Relaxed structures from a DFT study of the reaction O-H* + HfCl4 → O-HfCl3* + HCl (first ligand exchange) on GaAs(110), with one OH on each top Ga and one H on each top As

They can include metastable forms and reference structures, such as a clean host or a free molecule. Learned potentials proposed many of the starting structures, and made any amorphous part.

A slab (As30Ga30H24O12), relaxed in r2SCAN+rVV10 with the first 42 atoms held:
96
Lattice="11.9803 0 0 0 11.2952 0 0 0 27.5" pbc="T T F"
H 0.693 4.458 6.005
H 4.683 4.457 6.003
H 8.671 4.458 6
H 0.688 10.106 6.002
H 4.677 10.106 6
H 8.676 10.107 6.001
O 3.862 4.509 6.504
O 7.853 4.507 6.505
O 11.853 4.505 6.507
O 3.858 10.156 6.504
O 7.857 10.155 6.505
O 11.848 10.156 6.504
H 2.028 2.266 6.864
H 6.022 2.264 6.863
H 10.014 2.266 6.864
H 2.027 7.912 6.863
H 6.022 7.912 6.863
H 10.016 7.911 6.863
Ga 0.007 5.607 7.942
Ga 4 5.609 7.94
Ga 7.993 5.608 7.94
Ga 0.006 11.257 7.94
Ga 3.999 11.257 7.94
Ga 7.994 11.256 7.94
As 2.003 1.36 8.065
As 5.997 1.359 8.065
As 9.991 1.36 8.066
As 2.004 7.007 8.065
As 5.997 7.007 8.065
As 9.991 7.006 8.065
Ga 1.995 2.848 10.015
Ga 5.989 2.847 10.014
Ga 9.982 2.848 10.015
As 0 4.254 9.992
As 3.993 4.253 9.988
As 7.986 4.253 9.988
Ga 1.995 8.495 10.015
Ga 5.989 8.495 10.014
Ga 9.983 8.493 10.014
As -0.001 9.901 9.988
As 3.993 9.901 9.988
As 7.987 9.9 9.988
Ga 0 0.001 11.992
Ga 3.993 0.002 11.993
Ga 7.985 0.002 11.991
As 1.996 1.416 11.993
As 5.99 1.415 11.993
As 9.984 1.416 11.992
Ga 3.993 5.648 11.993
Ga 7.986 5.649 11.992
Ga 11.979 5.649 11.995
As 1.997 7.062 11.994
As 5.989 7.065 11.994
As 9.983 7.064 11.993
Ga 1.995 2.846 13.973
Ga 5.988 2.847 13.972
Ga 9.983 2.845 13.972
As -0.001 4.251 13.999
As 3.993 4.253 13.999
As 7.987 4.251 13.995
Ga 1.996 8.492 13.974
Ga 5.989 8.496 13.971
Ga 9.98 8.494 13.971
As 0 9.898 13.996
As 3.993 9.899 13.997
As 7.986 9.902 13.997
As 2.005 1.356 15.922
As 5.996 1.359 15.921
As 9.993 1.359 15.921
As 2.004 7.004 15.922
As 5.997 7.01 15.919
As 9.988 7.005 15.921
Ga 0.003 5.608 16.046
Ga 4 5.609 16.048
Ga 7.989 5.607 16.042
Ga 0.007 11.252 16.043
Ga 4.001 11.252 16.046
Ga 7.993 11.258 16.045
H 2.027 2.26 17.125
H 6.02 2.266 17.122
H 10.019 2.265 17.122
H 2.022 7.912 17.121
H 6.028 7.914 17.121
H 10.011 7.909 17.124
O 3.874 4.512 17.487
O 7.839 4.505 17.477
O 11.845 4.505 17.481
O 3.868 10.15 17.48
O 11.847 10.144 17.473
O 7.852 10.161 17.483
H 4.704 4.447 17.97
H 0.684 4.459 17.985
H 8.655 4.45 17.984
H 0.68 10.108 17.988
H 4.689 10.103 17.981
H 8.678 10.094 17.974

A slab (As30Cl4Ga30H24HfO12), relaxed in r2SCAN+rVV10 with the first 42 atoms held:
101
Lattice="11.9803 0 0 0 11.2952 0 0 0 27.5" pbc="T T F"
H 0.693 4.458 6.005
H 4.683 4.457 6.003
H 8.671 4.458 6
H 0.688 10.106 6.002
H 4.677 10.106 6
H 8.676 10.107 6.001
O 3.862 4.509 6.504
O 7.853 4.507 6.505
O 11.853 4.505 6.507
O 3.858 10.156 6.505
O 7.857 10.155 6.505
O 11.848 10.156 6.504
H 2.028 2.266 6.864
H 6.022 2.264 6.863
H 10.014 2.266 6.864
H 2.027 7.912 6.863
H 6.022 7.912 6.863
H 10.016 7.911 6.863
Ga 0.007 5.607 7.942
Ga 4 5.609 7.94
Ga 7.993 5.608 7.94
Ga 0.006 11.257 7.94
Ga 3.999 11.257 7.94
Ga 7.994 11.256 7.94
As 2.003 1.36 8.065
As 5.997 1.359 8.065
As 9.991 1.36 8.066
As 2.004 7.007 8.065
As 5.997 7.007 8.065
As 9.991 7.006 8.065
Ga 1.995 2.848 10.015
Ga 5.989 2.847 10.014
Ga 9.982 2.848 10.015
As 0 4.254 9.992
As 3.993 4.253 9.988
As 7.986 4.253 9.988
Ga 1.995 8.495 10.015
Ga 5.989 8.495 10.014
Ga 9.983 8.493 10.014
As -0.001 9.901 9.988
As 3.993 9.901 9.988
As 7.987 9.9 9.988
Ga 7.986 0.003 11.988
Ga 11.978 0.006 11.982
As 2.001 1.408 11.994
As 5.987 1.417 11.986
As 9.983 1.412 11.996
Ga 0 5.633 12.011
Ga 3.976 5.661 11.984
Ga 7.999 5.665 11.977
As 1.988 7.075 11.996
As 5.985 7.062 11.992
As 9.993 7.068 11.995
Ga 3.996 11.287 12.013
Ga 5.982 2.931 13.896
Ga 2.001 2.809 13.993
Ga 9.977 2.807 14.002
As 11.978 4.217 14.014
As 3.96 4.273 13.984
As 8.014 4.259 13.96
Ga 1.988 8.5 13.984
Ga 5.996 8.462 13.994
Ga 9.989 8.488 13.984
As 4.008 9.895 14.05
As 7.981 9.887 13.983
As 11.976 9.904 13.975
As 6.017 1.515 15.849
As 6.017 6.947 15.921
As 1.994 7.014 15.916
As 9.999 7.001 15.93
Ga 4.087 0.061 16.038
As 2 1.322 15.971
As 9.978 1.309 15.973
Ga 0.015 5.594 16.049
Ga 3.984 5.598 16.048
Ga 8.03 5.563 16.022
Ga 7.914 11.285 15.979
Ga 0 11.182 16.052
H 2.021 2.273 17.133
H 6.036 2.399 17.064
H 6.056 7.844 17.122
H 1.945 7.927 17.109
H 10.016 7.909 17.128
H 9.96 2.241 17.153
O 11.902 9.886 17.309
O 7.376 10.095 17.279
O 8.019 4.333 17.354
O 3.825 4.363 17.368
H 5.606 10.195 17.439
O 11.912 4.482 17.475
O 4.625 10.339 17.564
H 0.756 4.465 17.973
H 8.587 4.573 18.093
H 0.315 10.155 18.147
H 4.13 4.685 18.223
H 7.583 10.364 18.183
Cl 2.229 0.026 19.181
Cl 4.085 7.664 19.173
Hf 4.123 9.974 19.647
Cl 6.221 10.923 20.152
Cl 3.511 9.716 21.894

A slab (As30Cl4Ga30H24HfO12), relaxed in r2SCAN+rVV10 with the first 42 atoms held:
101
Lattice="11.9803 0 0 0 11.2952 0 0 0 27.5" pbc="T T F"
H 0.693 4.458 6.005
H 4.683 4.457 6.003
H 8.671 4.458 6
H 0.688 10.106 6.002
H 4.677 10.106 6
H 8.676 10.107 6.001
O 3.862 4.509 6.504
O 7.853 4.507 6.505
O 11.853 4.505 6.507
O 3.858 10.156 6.505
O 7.857 10.155 6.505
O 11.848 10.156 6.504
H 2.028 2.266 6.864
H 6.022 2.264 6.863
H 10.014 2.266 6.864
H 2.027 7.912 6.863
H 6.022 7.912 6.863
H 10.016 7.911 6.863
Ga 0.007 5.607 7.942
Ga 4 5.609 7.94
Ga 7.993 5.608 7.94
Ga 0.006 11.257 7.94
Ga 3.999 11.257 7.94
Ga 7.994 11.256 7.94
As 2.003 1.36 8.065
As 5.997 1.359 8.065
As 9.991 1.36 8.066
As 2.004 7.007 8.065
As 5.997 7.007 8.065
As 9.991 7.006 8.065
Ga 1.995 2.848 10.015
Ga 5.989 2.847 10.014
Ga 9.982 2.848 10.015
As 0 4.254 9.992
As 3.993 4.253 9.988
As 7.986 4.253 9.988
Ga 1.995 8.495 10.015
Ga 5.989 8.495 10.014
Ga 9.983 8.493 10.014
As -0.001 9.901 9.988
As 3.993 9.901 9.988
As 7.987 9.9 9.988
Ga 11.973 0.005 11.984
As 1.997 1.407 12.006
As 5.992 1.41 11.973
As 9.979 1.416 11.994
Ga 0.008 5.631 12.012
Ga 3.972 5.657 11.987
Ga 7.995 5.68 11.969
As 1.99 7.08 11.995
As 5.978 7.067 12.002
As 10 7.066 11.996
Ga 3.996 11.291 12.009
Ga 7.991 11.288 11.99
Ga 5.986 2.934 13.867
Ga 1.993 2.788 14.027
Ga 9.969 2.842 13.977
As 0.005 4.223 14.02
As 3.956 4.257 13.985
As 8.001 4.281 13.951
Ga 1.991 8.528 13.966
Ga 5.99 8.461 14.016
Ga 9.999 8.461 14.003
As 4.014 9.908 14.047
As 7.993 9.868 13.981
As 11.967 9.909 13.982
As 6.034 1.51 15.803
Ga 7.946 0.01 15.947
As 9.972 1.365 15.94
As 1.984 7.045 15.884
Ga 4.114 0.056 16.047
As 1.995 1.277 16.025
Ga 3.931 5.601 16.045
Ga 7.997 5.557 16.029
As 5.979 6.943 15.962
As 9.995 6.964 15.959
Ga 0.04 5.586 16.071
Ga 11.929 11.201 16.06
H 6.116 2.388 17.018
H 9.943 2.274 17.136
H 2.003 7.927 17.103
H 10.01 7.893 17.142
H 1.998 2.219 17.197
H 5.997 7.831 17.176
O 7.937 4.284 17.321
O 7.373 10.153 17.26
O 11.549 10.001 17.353
O 0.143 4.467 17.482
O 3.486 4.552 17.454
H 5.659 10.21 17.468
O 4.672 10.347 17.565
H 1.038 4.471 17.847
H 4.207 4.105 17.909
H 0.205 9.981 18.077
H 7.819 10.169 18.114
H 8.256 4.582 18.179
Cl 4.313 1.622 19.244
Cl 2.161 9.502 19.182
Hf 4.195 10.592 19.676
Cl 6.116 9.285 20.042
Cl 3.714 10.872 21.949

A slab (As30Cl4Ga30H24HfO12), relaxed in r2SCAN+rVV10 with the first 42 atoms held:
101
Lattice="11.9803 0 0 0 11.2952 0 0 0 27.5" pbc="T T F"
H 0.693 4.458 6.005
H 4.683 4.457 6.003
H 8.671 4.458 6
H 0.688 10.106 6.002
H 4.677 10.106 6
H 8.676 10.107 6.001
O 3.862 4.509 6.504
O 7.853 4.507 6.505
O 11.853 4.505 6.507
O 3.858 10.156 6.505
O 7.857 10.155 6.505
O 11.848 10.156 6.504
H 2.028 2.266 6.864
H 6.022 2.264 6.863
H 10.014 2.266 6.864
H 2.027 7.912 6.863
H 6.022 7.912 6.863
H 10.016 7.911 6.863
Ga 0.007 5.607 7.942
Ga 4 5.609 7.94
Ga 7.993 5.608 7.94
Ga 0.006 11.257 7.94
Ga 3.999 11.257 7.94
Ga 7.994 11.256 7.94
As 2.003 1.36 8.065
As 5.997 1.359 8.065
As 9.991 1.36 8.066
As 2.004 7.007 8.065
As 5.997 7.007 8.065
As 9.991 7.006 8.065
Ga 1.995 2.848 10.015
Ga 5.989 2.847 10.014
Ga 9.982 2.848 10.015
As 0 4.254 9.992
As 3.993 4.253 9.988
As 7.986 4.253 9.988
Ga 1.995 8.495 10.015
Ga 5.989 8.495 10.014
Ga 9.983 8.493 10.014
As -0.001 9.901 9.988
As 3.993 9.901 9.988
As 7.987 9.9 9.988
Ga 11.972 0.005 11.983
As 1.997 1.407 12.006
As 5.993 1.41 11.973
As 9.979 1.416 11.995
Ga 0.009 5.631 12.012
Ga 3.972 5.656 11.988
Ga 7.997 5.68 11.969
As 1.99 7.08 11.995
As 5.979 7.066 12.002
As 10.001 7.065 11.995
Ga 3.997 11.291 12.009
Ga 7.991 11.288 11.99
Ga 5.987 2.937 13.866
Ga 1.993 2.788 14.026
Ga 9.971 2.841 13.979
As 0.005 4.224 14.021
As 3.956 4.259 13.987
As 8.002 4.282 13.951
Ga 1.99 8.53 13.965
Ga 5.988 8.459 14.016
Ga 9.999 8.456 14.005
As 4.014 9.909 14.05
As 7.993 9.864 13.98
As 11.965 9.908 13.98
As 6.039 1.512 15.799
Ga 7.947 0.008 15.942
As 9.975 1.36 15.94
As 1.983 7.052 15.883
Ga 4.119 0.06 16.048
As 1.998 1.278 16.024
Ga 3.928 5.605 16.044
Ga 7.995 5.553 16.034
As 5.978 6.943 15.963
As 9.995 6.96 15.964
Ga 0.044 5.587 16.072
Ga 11.935 11.197 16.059
H 6.125 2.388 17.015
H 9.941 2.268 17.138
H 2 7.937 17.1
H 10.011 7.891 17.146
H 1.993 2.221 17.196
H 5.99 7.834 17.176
O 7.925 4.271 17.317
O 11.566 9.984 17.342
O 7.375 10.149 17.257
O 3.478 4.55 17.449
O 0.163 4.463 17.478
H 5.671 10.23 17.476
O 4.684 10.37 17.576
H 1.063 4.468 17.832
H 4.204 4.143 17.932
H 0.203 9.988 18.082
H 7.811 10.178 18.115
H 8.26 4.553 18.174
Cl 4.33 1.672 19.234
Cl 2.181 9.535 19.173
Hf 4.202 10.648 19.68
Cl 6.145 9.385 20.083
Cl 3.68 10.935 21.945

A slab (As30Cl4Ga30H24HfO12), relaxed in r2SCAN+rVV10 with the first 42 atoms held:
101
Lattice="11.9803 0 0 0 11.2952 0 0 0 27.5" pbc="T T F"
H 0.693 4.458 6.005
H 4.682 4.457 6.003
H 8.671 4.458 6
H 0.688 10.106 6.002
H 4.677 10.106 6
H 8.676 10.107 6.001
O 3.862 4.509 6.504
O 7.853 4.507 6.505
O 11.853 4.505 6.507
O 3.858 10.156 6.504
O 7.857 10.155 6.505
O 11.848 10.156 6.504
H 2.028 2.266 6.864
H 6.022 2.264 6.863
H 10.014 2.266 6.864
H 2.027 7.912 6.863
H 6.022 7.912 6.863
H 10.016 7.911 6.863
Ga 0.007 5.608 7.942
Ga 4 5.609 7.94
Ga 7.993 5.608 7.94
Ga 0.006 11.257 7.94
Ga 3.999 11.257 7.94
Ga 7.994 11.256 7.94
As 2.003 1.36 8.065
As 5.998 1.359 8.064
As 9.991 1.36 8.066
As 2.004 7.007 8.065
As 5.997 7.007 8.065
As 9.991 7.006 8.065
Ga 1.995 2.848 10.015
Ga 5.989 2.847 10.014
Ga 9.982 2.848 10.015
As 0 4.254 9.992
As 3.993 4.253 9.988
As 7.986 4.253 9.988
Ga 1.995 8.494 10.015
Ga 5.989 8.495 10.014
Ga 9.983 8.494 10.014
As -0.001 9.901 9.988
As 3.993 9.901 9.988
As 7.987 9.9 9.988
Ga 0.001 0.007 11.981
Ga 7.984 0.006 11.985
As 2.002 1.409 11.995
As 5.985 1.418 11.987
As 9.983 1.411 11.995
Ga 0 5.635 12.011
Ga 3.976 5.662 11.984
Ga 7.998 5.665 11.978
As 1.988 7.075 11.999
As 5.985 7.062 11.992
As 9.993 7.069 11.992
Ga 3.995 11.282 12.016
Ga 5.984 2.934 13.897
Ga 2.002 2.809 13.994
Ga 9.972 2.808 13.999
As 11.976 4.215 14.012
As 3.961 4.274 13.984
As 8.014 4.265 13.963
Ga 1.987 8.488 13.995
Ga 5.998 8.459 13.997
Ga 9.987 8.501 13.971
As 0.001 9.903 13.973
As 7.977 9.893 13.979
As 4.006 9.889 14.056
As 6.016 1.516 15.849
As 6.024 6.944 15.926
As 1.993 6.993 15.932
As 10 7.024 15.911
Ga 4.086 0.062 16.039
As 2 1.325 15.973
As 9.978 1.305 15.968
Ga 8.044 5.574 16.031
Ga 11.976 5.594 16.04
Ga 0.003 11.182 16.049
Ga 7.912 11.286 15.979
Ga 3.997 5.588 16.055
H 2.02 2.279 17.133
H 6.028 2.396 17.067
H 6.064 7.843 17.125
H 1.935 7.91 17.122
H 10.021 7.927 17.113
H 9.971 2.229 17.155
O 11.908 9.887 17.309
O 7.374 10.098 17.28
O 3.887 4.341 17.367
O 8.074 4.392 17.4
O 11.784 4.457 17.442
H 5.604 10.197 17.442
O 4.624 10.342 17.567
H 8.868 4.487 17.937
H 0.515 4.522 18.086
H 0.32 10.16 18.147
H 4.196 4.665 18.219
H 7.588 10.365 18.184
Cl 2.228 0.03 19.183
Cl 4.086 7.665 19.17
Hf 4.121 9.975 19.649
Cl 6.215 10.926 20.16
Cl 3.501 9.707 21.893

A slab (As30Ga30H24O12), relaxed in r2SCAN+rVV10 with the first 42 atoms held:
96
Lattice="11.9803 0 0 0 11.2952 0 0 0 27.5" pbc="T T F"
H 0.693 4.458 6.005
H 4.682 4.457 6.003
H 8.671 4.458 6
H 0.688 10.106 6.002
H 4.677 10.106 6
H 8.676 10.107 6.001
O 3.862 4.509 6.504
O 7.853 4.507 6.505
O 11.853 4.505 6.507
O 3.858 10.156 6.504
O 7.857 10.155 6.505
O 11.848 10.156 6.504
H 2.028 2.266 6.864
H 6.022 2.264 6.863
H 10.014 2.266 6.864
H 2.027 7.912 6.863
H 6.022 7.912 6.863
H 10.016 7.911 6.863
Ga 0.007 5.608 7.942
Ga 4 5.609 7.94
Ga 7.993 5.608 7.94
Ga 0.006 11.257 7.94
Ga 3.999 11.257 7.94
Ga 7.994 11.256 7.94
As 2.003 1.36 8.065
As 5.998 1.359 8.064
As 9.991 1.36 8.066
As 2.004 7.007 8.065
As 5.997 7.007 8.065
As 9.991 7.006 8.065
Ga 1.995 2.848 10.015
Ga 5.989 2.847 10.014
Ga 9.982 2.848 10.015
As 0 4.254 9.992
As 3.993 4.253 9.988
As 7.986 4.253 9.988
Ga 1.995 8.494 10.015
Ga 5.989 8.495 10.014
Ga 9.983 8.494 10.014
As -0.001 9.901 9.988
As 3.993 9.901 9.988
As 7.987 9.9 9.988
Ga 11.979 0.002 11.996
As 1.998 1.412 11.987
As 5.989 1.413 11.994
As 9.98 1.411 11.987
Ga 4.001 5.651 11.992
Ga 7.98 5.65 11.993
Ga 11.979 5.665 11.984
As 2.001 7.068 11.998
As 5.99 7.073 11.999
As 9.978 7.069 11.998
Ga 3.995 11.293 11.992
Ga 7.983 11.293 11.992
Ga 5.991 2.803 14.002
Ga 9.981 2.849 13.957
Ga 2 2.854 13.954
As 4.007 4.238 13.986
As 7.974 4.236 13.985
As 11.979 4.245 13.962
Ga 2.005 8.499 13.981
Ga 5.988 8.504 13.983
Ga 9.973 8.497 13.983
As 3.993 9.912 14.005
As 7.985 9.911 14.003
As 11.979 9.896 14.006
As 1.997 1.403 15.912
As 9.989 1.397 15.917
As 1.994 6.984 15.912
As 5.989 7.013 15.931
As 9.982 6.984 15.914
As 5.993 1.325 15.971
Ga 4.002 5.581 16.021
Ga 7.974 5.58 16.019
Ga 11.977 5.566 16.004
Ga 0.007 11.291 16.012
Ga 3.968 11.263 16.064
Ga 8.018 11.258 16.062
H 1.984 2.341 17.088
H 5.992 2.271 17.14
H 9.997 2.338 17.091
H 1.968 7.879 17.122
H 5.992 7.931 17.125
H 10 7.883 17.121
O 0 4.336 17.34
O 7.978 4.349 17.354
O 4.001 4.353 17.357
O 0.023 10.131 17.43
O 3.888 10.148 17.492
O 8.091 10.124 17.476
H 2.971 10.011 17.752
H 8.99 10.07 17.815
H 0.002 4.727 18.218
H 4.057 4.74 18.235
H 7.865 4.73 18.229
H 0.054 10.596 18.272

A slab (As30Cl3Ga30H23HfO12), relaxed in r2SCAN+rVV10 with the first 42 atoms held:
99
Lattice="11.9803 0 0 0 11.2952 0 0 0 27.5" pbc="T T F"
H 0.693 4.458 6.005
H 4.683 4.457 6.003
H 8.671 4.458 6
H 0.688 10.106 6.002
H 4.677 10.106 6
H 8.676 10.107 6.001
O 3.862 4.509 6.504
O 7.853 4.507 6.505
O 11.853 4.505 6.507
O 3.858 10.156 6.504
O 7.857 10.155 6.505
O 11.848 10.156 6.504
H 2.028 2.266 6.864
H 6.022 2.264 6.863
H 10.014 2.266 6.864
H 2.027 7.912 6.863
H 6.022 7.912 6.863
H 10.016 7.911 6.863
Ga 0.007 5.607 7.942
Ga 4 5.609 7.94
Ga 7.993 5.608 7.94
Ga 0.006 11.257 7.94
Ga 3.999 11.257 7.94
Ga 7.994 11.256 7.94
As 2.003 1.36 8.065
As 5.997 1.359 8.065
As 9.991 1.36 8.066
As 2.004 7.007 8.065
As 5.997 7.007 8.065
As 9.991 7.006 8.065
Ga 1.995 2.848 10.015
Ga 5.989 2.847 10.014
Ga 9.982 2.848 10.015
As 0 4.254 9.992
As 3.993 4.253 9.988
As 7.986 4.253 9.988
Ga 1.995 8.495 10.015
Ga 5.989 8.495 10.014
Ga 9.983 8.493 10.014
As -0.001 9.901 9.988
As 3.993 9.901 9.988
As 7.987 9.9 9.988
Ga 3.993 0 11.997
As 1.995 1.41 11.998
As 5.993 1.407 11.973
As 9.985 1.408 11.998
Ga 11.975 5.637 12.009
Ga 3.976 5.669 11.978
Ga 8.003 5.667 11.976
As 1.984 7.078 11.998
As 5.989 7.064 11.99
As 9.993 7.076 12.002
Ga 7.994 11.284 12.005
Ga 11.977 11.293 11.99
Ga 5.978 2.921 13.874
As 8.014 4.244 13.946
Ga 1.991 2.83 13.987
Ga 9.981 2.797 14.007
As 11.969 4.23 14.013
As 3.961 4.271 13.967
Ga 1.995 8.514 13.978
Ga 5.994 8.471 13.987
Ga 9.992 8.47 14.015
As 4.009 9.906 14.021
As 7.988 9.883 14.022
As 11.974 9.902 13.997
As 6.005 1.525 15.83
As 6.02 6.932 15.894
As 2.019 7.025 15.909
Ga 4.073 0.092 15.984
As 9.96 1.312 15.994
As 1.99 1.351 15.961
Ga 8.021 5.533 16.008
Ga 3.995 5.583 16.035
As 10.006 6.963 15.958
Ga 7.885 11.292 16.026
Ga 0.051 5.586 16.064
Ga 11.975 11.211 16.058
H 6.011 2.429 17.025
H 2.036 2.276 17.145
H 6.018 7.797 17.121
H 1.968 7.914 17.124
H 9.961 2.255 17.166
H 9.985 7.87 17.16
O 7.962 4.259 17.294
O 0.096 9.939 17.347
O 3.758 4.391 17.38
O 0.099 4.445 17.464
O 7.399 10.273 17.452
O 4.449 10.351 17.508
H 3.798 9.674 17.731
H 0.956 4.471 17.906
H 4.273 4.579 18.171
H 8.199 4.564 18.175
H 11.857 10.25 18.231
Hf 6.204 10.228 18.922
Cl 4.965 8.193 19.414
Cl 5.614 1.129 19.56
Cl 7.787 9.808 20.618

A slab (As30Cl3Ga30H23HfO12), relaxed in r2SCAN+rVV10 with the first 42 atoms held:
99
Lattice="11.9803 0 0 0 11.2952 0 0 0 27.5" pbc="T T F"
H 0.693 4.458 6.005
H 4.683 4.457 6.003
H 8.671 4.458 6
H 0.688 10.106 6.002
H 4.677 10.106 6
H 8.676 10.107 6.001
O 3.862 4.509 6.504
O 7.853 4.507 6.505
O 11.853 4.505 6.507
O 3.858 10.156 6.504
O 7.857 10.155 6.505
O 11.848 10.156 6.504
H 2.028 2.266 6.864
H 6.022 2.264 6.863
H 10.014 2.266 6.864
H 2.027 7.912 6.863
H 6.022 7.912 6.863
H 10.016 7.911 6.863
Ga 0.007 5.607 7.942
Ga 4 5.609 7.94
Ga 7.993 5.608 7.94
Ga 0.006 11.257 7.94
Ga 3.999 11.257 7.94
Ga 7.994 11.256 7.94
As 2.003 1.36 8.065
As 5.997 1.359 8.065
As 9.991 1.36 8.066
As 2.004 7.007 8.065
As 5.997 7.007 8.065
As 9.991 7.006 8.065
Ga 1.995 2.848 10.015
Ga 5.989 2.847 10.014
Ga 9.982 2.848 10.015
As 0 4.254 9.992
As 3.993 4.253 9.988
As 7.986 4.253 9.988
Ga 1.995 8.495 10.015
Ga 5.989 8.495 10.014
Ga 9.983 8.493 10.014
As -0.001 9.901 9.988
As 3.993 9.901 9.988
As 7.987 9.9 9.988
Ga 3.989 0.005 11.988
Ga 7.989 0.001 11.998
As 1.993 1.409 11.996
As 5.99 1.416 11.986
As 9.987 1.408 11.993
Ga 0.001 5.636 12.008
Ga 3.971 5.658 11.988
Ga 8.005 5.667 11.979
As 1.984 7.075 12.002
As 5.988 7.057 11.978
As 9.994 7.078 12.004
Ga -0.001 11.29 11.991
Ga 5.998 2.93 13.898
Ga 5.981 8.498 13.943
Ga 2.002 2.785 14.013
Ga 9.983 2.813 13.988
As 0.01 4.21 14.003
As 3.959 4.249 13.978
As 8.024 4.263 13.963
Ga 1.989 8.491 13.998
Ga 9.989 8.485 14.011
As 3.989 9.902 13.991
As 7.981 9.902 14.022
As 11.975 9.903 14.001
As 5.996 6.927 15.805
As 5.964 1.532 15.86
As 2.005 7.008 15.942
As 10.005 6.978 15.942
Ga 7.877 0.083 15.984
As 2.019 1.296 16
As 9.969 1.349 15.975
Ga 0.029 5.565 16.034
Ga 3.981 5.571 16.036
Ga 8.013 5.566 16.029
Ga 4.099 11.283 16.009
Ga 11.968 11.213 16.063
H 6.022 7.766 17.047
H 9.947 2.307 17.135
H 5.985 2.419 17.073
H 2.033 2.255 17.159
H 2.002 7.904 17.15
H 10.03 7.871 17.152
O 0.036 4.311 17.34
O 7.953 4.341 17.355
O 3.997 4.375 17.39
O 11.846 9.94 17.351
O 4.66 10.231 17.37
O 7.513 10.312 17.512
H 8.276 9.798 17.82
H 0.305 4.647 18.2
H 7.922 4.749 18.228
H 4.184 4.794 18.237
H 0.062 10.249 18.24
Hf 5.823 9.529 18.694
Cl 7.713 7.959 19.158
Cl 4.297 7.793 19.341
Cl 5.785 11.103 20.405

A slab (As30Cl3Ga30H23HfO12), relaxed in r2SCAN+rVV10 with the first 42 atoms held:
99
Lattice="11.9803 0 0 0 11.2952 0 0 0 27.5" pbc="T T F"
H 0.693 4.458 6.005
H 4.682 4.457 6.003
H 8.671 4.458 6
H 0.688 10.106 6.002
H 4.677 10.106 6
H 8.676 10.107 6.001
O 3.862 4.509 6.504
O 7.853 4.507 6.505
O 11.853 4.505 6.507
O 3.858 10.156 6.504
O 7.857 10.155 6.505
O 11.848 10.156 6.504
H 2.028 2.266 6.864
H 6.022 2.264 6.863
H 10.014 2.266 6.864
H 2.027 7.912 6.863
H 6.022 7.912 6.863
H 10.016 7.911 6.863
Ga 0.007 5.608 7.942
Ga 4 5.609 7.94
Ga 7.993 5.608 7.94
Ga 0.006 11.257 7.94
Ga 3.999 11.257 7.94
Ga 7.994 11.256 7.94
As 2.003 1.36 8.065
As 5.998 1.359 8.064
As 9.991 1.36 8.066
As 2.004 7.007 8.065
As 5.997 7.007 8.065
As 9.991 7.006 8.065
Ga 1.995 2.848 10.015
Ga 5.989 2.847 10.014
Ga 9.982 2.848 10.015
As 0 4.254 9.992
As 3.993 4.253 9.988
As 7.986 4.253 9.988
Ga 1.995 8.494 10.015
Ga 5.989 8.495 10.014
Ga 9.983 8.494 10.014
As -0.001 9.901 9.988
As 3.993 9.901 9.988
As 7.987 9.9 9.988
Ga 3.99 0 11.994
As 1.992 1.407 11.998
As 5.993 1.406 11.972
As 9.983 1.411 11.998
Ga 0.001 5.639 12.007
Ga 3.974 5.665 11.98
Ga 8.003 5.671 11.975
As 1.985 7.078 11.997
As 5.989 7.064 11.989
As 9.994 7.077 12.005
Ga 7.992 11.284 12.006
Ga 11.974 11.292 11.992
Ga 5.994 2.922 13.871
Ga 1.998 2.799 14.006
Ga 9.988 2.828 13.988
As 0.01 4.229 14.01
As 3.962 4.252 13.961
As 8.015 4.264 13.953
Ga 1.988 8.505 13.983
Ga 5.98 8.477 13.982
Ga 9.985 8.473 14.019
As 3.998 9.899 14.005
As 7.981 9.893 14.039
As 11.968 9.902 14.001
As 5.977 1.525 15.827
As 5.984 6.941 15.89
As 2.009 7.02 15.917
Ga 7.912 0.097 15.99
As 2.023 1.304 15.987
As 9.993 1.365 15.971
Ga 7.987 5.549 16.027
Ga 3.976 5.569 16.02
As 9.995 6.955 15.957
Ga 4.097 11.29 16.019
Ga 0.045 5.579 16.063
Ga 0 11.214 16.062
H 6.014 2.431 17.02
H 9.967 2.304 17.145
H 5.991 7.802 17.12
H 2.01 7.915 17.128
H 2.045 2.24 17.164
H 10.022 7.856 17.164
O 7.907 4.278 17.313
O 0.073 4.419 17.449
O 3.759 4.387 17.379
O 11.868 9.944 17.353
O 4.583 10.262 17.439
O 7.533 10.367 17.522
H 8.193 9.704 17.759
H 0.899 4.477 17.943
H 4.374 4.504 18.11
H 8.105 4.596 18.2
H 0.137 10.246 18.232
Hf 5.764 10.227 18.919
Cl 7.022 8.206 19.424
Cl 6.317 1.136 19.561
Cl 4.171 9.788 20.601
